Orthorhombic Fe11Si from first principles

The starting structure is a guess, made by putting other elements into another crystal's structure, and relaxing or resizing it with learned potentials.

Structure relaxed by PBEsol in our DFT code. Also run on that structure: the hybrid HSE06 (our DFT code). Relaxed separately: the machine-learned potential MACE-MPA-0 and r2SCAN (our DFT code).

Computing times, on virtual CPUs of a shared AMD EPYC server
Method | k-points | One run
PBEsol (our DFT code) | 8×8×5 | 59 s on 2 CPUs
r2SCAN (our DFT code) | 8×8×5 | 53 s on 2 CPUs
rMS-RPBEl (VASP) | 8×8×5 | not given
HSE06 (our DFT code) | 8×8×5 | 2.1 min on 16 CPUs
MACE-MPA-0 | n/a | under 1 s on 1 CPU
PBEsol+DMFT (w2dynamics) | 10×6×10 | not given
One run is the wall time to compute the 12-atom cell from scratch, at fixed geometry with those k-points, plus any analysis of its bands, orbitals and charges, which differs between methods. DMFT's k-points and times are for primitive cells, which can have fewer atoms, and one run covers its bands and all the iterations of its loop.

HSE06 tends to make a metal's bands too wide and its moments too large, so a GGA is often nearer to measurement. The density of states is a broadened average over interpolated bands, and can be 20% or more from the value at the Fermi level itself. The spins were started parallel, and another order may lie lower.

The crystal is orthorhombic (Cmmm). Its primitive cell in POSCAR format:
Fe11Si
1.0
1.9649 -5.9034 0
1.9649 5.9034 0
0 0 5.5764
Si Fe
1 11
Direct
0 0 0.5
0 0 0
0.6664 0.3336 0
0.3336 0.6664 0
0.6647 0.3353 0.5
0.3353 0.6647 0.5
0.5 0.5 0.2492
0.5 0.5 0.7508
0.8321 0.1679 0.2497
0.1679 0.8321 0.7503
0.1679 0.8321 0.2497
0.8321 0.1679 0.7503

At 0 K, PBEsol finds no imaginary vibration at the zone centre.

Formation energy (eV/atom): PBEsol gives −0.118, MACE-MPA-0 gives −0.091
Spin moment per atom (μB): PBEsol gives 1.84, HSE06 gives 2.44, r2SCAN gives 2.32
Volume per atom (Å³): PBEsol gives 10.78, MACE-MPA-0 gives 11.70
Bulk modulus (GPa): PBEsol gives 218, MACE-MPA-0 gives 198
Density of states within 0.4 eV of E_F (states/eV per atom): PBEsol gives 0.91, HSE06 gives 0.35, r2SCAN gives 0.58
Shear modulus (GPa): PBEsol gives 109, MACE-MPA-0 gives 92

It has no band gap in PBEsol, and the states at the Fermi level are mainly Fe d. It has none in HSE06 either. Dynamical mean-field theory (PBEsol+DMFT in w2dynamics; U = 6.6 eV and J = 0.82 eV on Fe d) describes the paramagnet at 600 K. Such results depend on U and J. The paramagnet is a bad metal, in which d electrons of Fe scatter too strongly to form quasiparticles, so it has no mass enhancement. It has unscreened d moments of up to 2.1 μB.